Relaxed structures: amorphous Co37Fe31B20Ta12

A learned potential made each cell by melting and quenching, and DFT then relaxed it at 0 K.

A cell of the glass, with its volume free (B20Co36Fe30Ta12), relaxed in r2SCAN:
98
Lattice="10.1938 0 0 0 10.1938 0 0 0 10.1938" pbc="T T T"
Fe 3.667 1.192 0
Fe 6.162 1.527 0.19
B 1.464 5.537 0.452
Co 6.378 8.884 0.539
B 4.952 7.194 0.642
Co 3.553 8.99 0.564
Co 1.761 1.85 0.927
Co 6.478 3.862 1.116
B 5.014 0.044 1.157
Co 6.99 6.542 1.235
Ta 8.283 0.084 1.375
Fe 9.056 7.794 1.454
Co 2.921 6.892 1.635
Ta 4.028 3.346 1.655
Ta 1.031 9.647 1.692
Co 9.823 2.103 1.785
B 7.657 2.323 1.785
Ta 8.893 4.698 1.846
Co 1.366 4.094 2.032
Co 4.901 5.695 2.106
Co 3.496 0.565 2.37
B 7.125 8.285 2.391
Co 4.967 8.416 2.392
Fe 5.993 1.113 2.629
B 2.974 8.7 2.645
B 6.731 5.189 2.923
Ta 0.954 6.45 2.931
B 8.089 1.436 3.297
Fe 8.197 6.755 3.451
Co 9.931 0.561 3.647
Ta 1.834 2.005 3.56
Fe 6.919 3.189 3.621
Co 3.155 4.693 3.646
Co 9.796 8.41 3.72
B 5.222 4.52 3.797
Fe 9.579 3.164 3.874
Fe 4.418 2.357 3.981
B 8.211 4.688 4.02
Fe 7.57 9.514 4.028
Fe 3.391 7.21 4.127
Co 1.809 9.565 4.082
B 1.179 4.28 4.216
Co 5.977 7.401 4.229
Ta 4.464 9.776 4.456
Fe 9.72 5.625 5.058
Fe 6.394 1.247 5.202
Fe 6.805 5.46 5.17
Co 8.703 1.48 5.326
Fe 1.043 7.708 5.542
Co 1.909 5.609 5.619
Co 2.641 3.377 5.654
Co 5.412 3.428 5.697
Fe 4.383 5.597 5.657
B 6.347 8.739 5.659
Fe 8.382 7.71 5.835
Co 1.178 1.213 5.906
Co 9.929 9.617 5.863
Fe 8 3.551 5.971
Co 0.328 3.502 6.147
Co 2.621 9.468 6.203
Co 4.472 7.945 6.287
Ta 3.884 1.507 6.539
Co 7.649 9.91 6.609
Fe 6.404 6.943 6.976
Fe 8.583 5.551 7.331
Fe 5.505 9.716 7.331
Fe 2.698 7.088 7.373
Co 6.153 4.589 7.542
Fe 9.199 1.492 7.6
Fe 6.569 1.954 7.639
Fe 3.541 4.381 7.611
Co 10.094 7.516 7.611
B 4.638 6.162 7.755
B 9.098 9.383 7.827
Fe 0.981 9.751 7.855
B 7.925 3.465 8.055
B 9.649 3.516 8.133
Ta 1.017 5.217 8.141
Ta 1.691 2.185 8.307
Co 3.316 9.776 8.43
B 4.899 1.109 8.57
Co 4.806 7.824 8.89
Co 7.629 0.15 9.024
Ta 7.71 7.728 8.97
Co 4.693 3.082 9.175
B 6.613 3.496 9.259
B 5.128 9.866 9.53
Fe 8.066 4.968 9.552
Fe 5.71 5.541 9.634
B 1.864 0.1 9.748
Fe 3.451 5.862 9.656
Ta 1.691 7.758 9.667
Co 9.771 8.957 9.716
Co 10.117 1.032 9.79
Co 8.296 2.504 9.952
Co 2.512 3.825 9.964
Fe 9.787 6.363 9.973
Fe 0.192 3.671 10.154

A cell of the glass, with its volume free (B20Co38Fe32Ta12), relaxed in r2SCAN:
102
Lattice="10.3604 0 0 0 10.3604 0 0 0 10.3604" pbc="T T T"
Co 8.203 8.354 0.223
Fe 3.514 10.153 0.342
Fe 9.342 3.649 0.459
Ta 1.283 1.959 0.717
B 2.835 8.073 0.687
B 9.3 1.675 0.762
B 6.321 7.797 0.835
Co 1.31 9.624 0.764
Co 5.986 9.972 0.788
Ta 3.366 4.184 1.005
Co 7.182 4.341 0.976
Fe 0.571 7.369 1.005
Fe 5.091 1.928 1.076
Co 8.108 0.175 1.548
B 10.101 0.576 1.84
Fe 0.655 4.893 1.838
Fe 5.5 6.061 1.78
Co 2.876 6.476 1.871
Fe 4.606 8.369 1.917
B 5.555 3.929 2.001
Ta 8.352 6.438 2.107
Fe 7.351 2.398 2.309
Co 9.745 8.906 2.298
B 8.739 4.146 2.446
Co 7.022 8.531 2.567
Co 3.916 0.419 2.659
Co 10.199 2.758 2.793
Fe 2.262 8.667 2.795
Co 1.401 0.56 2.931
Co 2.33 2.909 2.866
Fe 6.197 0.399 3.105
Fe 4.886 2.65 3.45
Fe 0.513 6.977 3.495
B 8.318 9.625 3.495
Co 6.914 4.468 3.585
Fe 4.52 4.961 3.638
B 3.893 7.008 3.588
Co 8.947 1.103 3.777
Co 2.323 5.344 3.867
B 8.523 3.203 4.039
Co 6.055 6.986 3.954
B 3.105 1.59 4.091
B 1.025 3.799 4.081
Co 9.421 5.058 4.129
Co 8.587 7.781 4.417
Fe 4.722 8.866 4.452
B 7.689 6.011 4.688
Co 6.987 2.164 4.843
Ta 0.07 9.679 4.763
Fe 2.738 10.054 4.874
Co 1.331 1.777 4.989
Co 2.421 7.679 4.997
Co 4.83 1.136 5.193
Fe 3.084 3.418 5.31
B 6.134 5.622 5.412
Ta 7.161 9.974 5.395
Fe 9.898 2.965 5.644
Co 5.322 3.822 5.786
Co 4.165 6.25 5.768
Co 0.272 7.467 5.856
Ta 1.007 5.237 5.953
Co 8.992 0.953 6.335
Ta 7.822 4.147 6.285
Fe 8.732 6.48 6.491
Fe 6.228 7.807 6.465
Co 8.963 8.821 6.717
Co 2.828 0.823 6.845
Co 3.739 8.666 6.823
B 0.677 0.933 6.906
Co 1.392 9.241 6.892
Fe 5.292 10.273 7.101
Co 6.902 1.914 7.363
Fe 4.417 2.327 7.412
Co 2.159 6.901 7.411
Ta 1.641 2.947 7.587
B 5.895 3.686 7.735
Fe 5.926 5.74 7.732
B 4.14 6.927 7.835
B 10.022 10.196 7.86
Co 9.797 4.563 7.964
Fe 3.59 4.749 7.952
B 1.351 5.274 8.204
B 8.09 5.594 8.253
Co 7.743 7.537 8.327
Ta 7.686 10.075 8.496
B 3.628 10.332 8.508
Ta 9.538 2.071 8.583
Ta 10.345 8.008 8.731
Co 1.503 0.338 8.888
Fe 7.541 3.862 8.994
Fe 2.659 8.486 9.067
Ta 5.335 8.521 9.122
Co 5.361 0.959 9.24
Fe 3.273 2.119 9.428
Co 5.225 3.707 9.672
Fe 1.175 4.102 9.845
Fe 2.08 6.254 9.877
Fe 9.394 5.88 9.985
Fe 6.864 6.179 9.984
Co 4.4 6.323 9.98
Fe 9.714 10.221 10.121
Fe 7.371 1.804 10.22

A cell of the glass, with its volume free (B20Co36Fe30Ta12), relaxed in r2SCAN:
98
Lattice="10.2196 0 0 0 10.2196 0 0 0 10.2196" pbc="T T T"
B 2.024 8.937 0.146
Co 2.819 0.756 0.158
B 0.945 5.914 0.159
Co 8.802 9.879 0.217
Co 7.864 7.496 0.342
Co 5.067 3.667 0.685
Fe 5.542 7.659 0.797
B 7.379 0.978 0.859
B 6.873 2.637 0.937
Co 0.258 7.849 0.859
Ta 2.966 6.869 0.979
B 6.794 5.932 1.091
Fe 5.164 1.184 1.219
Co 1.379 2.486 1.39
B 3.356 2.522 1.382
Fe 9.063 2.539 1.439
Co 4.067 9.333 1.399
Ta 0.674 0.12 1.568
Co 6.753 9.454 1.743
Fe 1.682 4.91 1.836
Ta 9.192 5.697 1.754
Co 4.938 5.592 1.929
B 8.684 8.469 1.852
Co 7.057 4.288 2.302
Co 2.12 8.589 2.54
B 1.091 6.837 2.575
B 0.367 3.676 2.695
Co 7.003 7.09 2.713
Fe 8.741 0.23 2.757
Co 2.906 0.922 2.758
Fe 7.044 1.792 2.873
Ta 4.867 3.035 3.267
Fe 4.662 7.764 3.301
Fe 5.137 0.124 3.406
Co 9.789 8.015 3.477
Fe 2.352 3.26 3.604
Fe 3.285 5.518 3.572
Co 0.344 1.747 3.673
Co 8.908 3.595 3.694
Co 0.524 5.462 3.951
Co 7.177 9.128 3.999
B 3.279 9.367 4.062
Fe 5.697 5.423 4.184
B 8.516 1.702 4.28
Fe 8.242 5.984 4.303
Fe 1.205 9.932 4.364
Fe 1.921 7.417 4.557
B 0.476 3.581 4.7
Co 6.995 3.608 4.871
B 8.586 7.956 5.144
Fe 9.184 10.107 5.152
Fe 6.501 7.32 5.302
Ta 3.592 1.119 5.416
Ta 6.477 1.193 5.422
Co 5.013 9.093 5.493
Fe 2.242 5.018 5.705
Co 4.139 6.74 5.679
Co 1.845 2.726 5.839
Fe 4.567 3.603 5.882
Fe 9.226 4.682 5.88
Co 2.693 9.051 6.083
Co 7.47 9.113 6.411
Ta 9.252 2.157 6.458
Co 1.137 0.716 6.574
B 2.266 7.145 6.681
Ta 0.188 8.437 6.706
Ta 6.363 5.309 6.895
Co 0.584 6.005 6.938
Co 8.388 6.761 6.868
B 5.152 1.888 7.237
Co 6.98 2.981 7.314
B 3.056 3.795 7.333
B 3.775 7.989 7.31
Co 4.59 10.089 7.634
Co 7.099 0.593 7.833
Fe 1.115 3.615 7.751
Fe 3.48 5.842 7.821
Co 5.775 7.73 7.835
Co 9.437 0.04 8.003
Co 3.182 1.916 8.052
Fe 9.106 4.281 8.088
Co 4.851 3.806 8.358
Co 2.012 9.787 8.389
Fe 8.009 8.45 8.531
B 0.829 5.293 8.75
Fe 1.68 7.321 8.881
Fe 9.438 6.503 9.121
Ta 0.668 1.677 9.228
Fe 5.893 1.911 9.282
Fe 3.922 8.475 9.336
Fe 8.315 1.957 9.38
B 0.328 9.132 9.406
Fe 5.205 5.872 9.542
Ta 7.315 4.392 9.746
Fe 6.144 9.664 9.686
Ta 2.609 4.142 9.808
B 4.013 2.297 9.924
Co 10.162 4.073 10.213

A cell of the glass, with its volume free (B20Co38Fe32Ta12), relaxed in r2SCAN:
102
Lattice="10.3494 0 0 0 10.3494 0 0 0 10.3494" pbc="T T T"
B 2.783 4.803 0.051
Ta 9.628 9.132 0.119
Co 1.462 7.318 0.208
B 7.497 10.193 0.219
Co 6.663 3.57 0.334
B 5.847 7.469 0.841
Co 0.783 2.78 1.04
Fe 3.726 6.401 0.973
Fe 3.74 8.76 1.115
Ta 3.016 1.012 1.248
Fe 4.154 3.589 1.268
B 10.304 0.846 1.36
Ta 6.087 1.409 1.435
B 7.816 4.858 1.464
Co 6.445 9.188 1.529
Fe 9.905 5.246 1.593
B 10.272 7.464 1.603
Fe 5.859 5.566 1.652
Fe 7.927 7.13 1.914
Fe 1.279 9.372 1.935
Fe 8.402 0.331 2.033
Fe 1.929 5.149 2.007
Ta 8.739 2.743 2.103
Fe 6.402 3.667 2.853
Co 9.511 8.904 2.945
Fe 2.345 2.993 3.019
B 3.099 9.319 3.032
Co 4.89 10.31 3.039
Co 2.57 7.306 3.132
Ta 5.167 7.717 3.206
Co 0.361 1.149 3.273
Co 4.064 4.999 3.3
B 7.009 9.757 3.284
Co 0.21 3.918 3.357
Co 4.542 2.338 3.514
Fe 8.284 5.096 3.518
Ta 10.26 6.666 3.762
Co 6.897 1.519 3.943
Fe 2.667 0.847 3.963
Co 7.668 7.888 4.203
Co 6.176 5.726 4.311
Co 1.931 5.096 4.461
Fe 9.13 2.366 4.608
B 5.358 3.853 4.625
Ta 1.152 9.243 4.568
Fe 8.642 10.214 4.71
B 4.56 0.718 4.904
Fe 3.892 9.058 4.971
Co 6.223 9.807 5.099
Fe 1.193 2.739 5.204
Co 7.412 3.731 5.368
Fe 3.685 6.485 5.439
Co 3.452 3.713 5.505
Co 10.015 4.803 5.537
Co 1.324 6.943 5.747
Co 5.498 2.235 5.866
Ta 8.049 6.272 6.009
Co 5.697 7.6 5.951
Co 9.548 8.44 5.957
Co 0.176 0.666 6.1
B 2.539 8.367 6.205
Fe 2.713 0.372 6.384
Co 7.705 1.289 6.438
Fe 5.559 4.893 6.447
Co 9.565 3.008 6.83
Co 5.068 0.064 6.964
B 10.3 6.662 7.011
Fe 1.491 4.722 7.157
B 3.616 4.98 7.191
Fe 7.336 8.96 7.16
Co 1.796 2.33 7.355
B 4.607 6.425 7.531
Fe 3.982 8.443 7.539
Fe 4.01 2.837 7.626
B 5.711 1.656 7.862
B 0.956 0.667 7.979
Co 6.635 6.548 7.952
Ta 1.204 8.696 8.048
Co 9.347 10.125 8.035
Ta 7.105 3.472 8.059
Fe 9.318 5.095 8.099
B 8.798 1.734 8.175
Co 8.988 7.598 8.213
Fe 2.704 6.338 8.599
Fe 7.164 0.624 8.718
B 0.513 6.527 8.721
Fe 3.056 0.443 8.772
Co 0.163 2.728 8.907
Ta 4.786 4.722 9.258
Co 4.919 7.291 9.459
B 3.131 8.299 9.484
Co 4.923 2.055 9.682
Co 2.576 2.879 9.689
Co 7.295 8.291 9.723
Ta 5.229 9.779 9.67
Fe 0.894 4.805 9.832
Co 0.973 0.644 9.983
Fe 7.197 5.886 10.002
Fe 8.905 3.958 10.141
Fe 8.882 1.418 10.198
Co 9.398 6.556 10.208
B 2.03 9.348 10.309
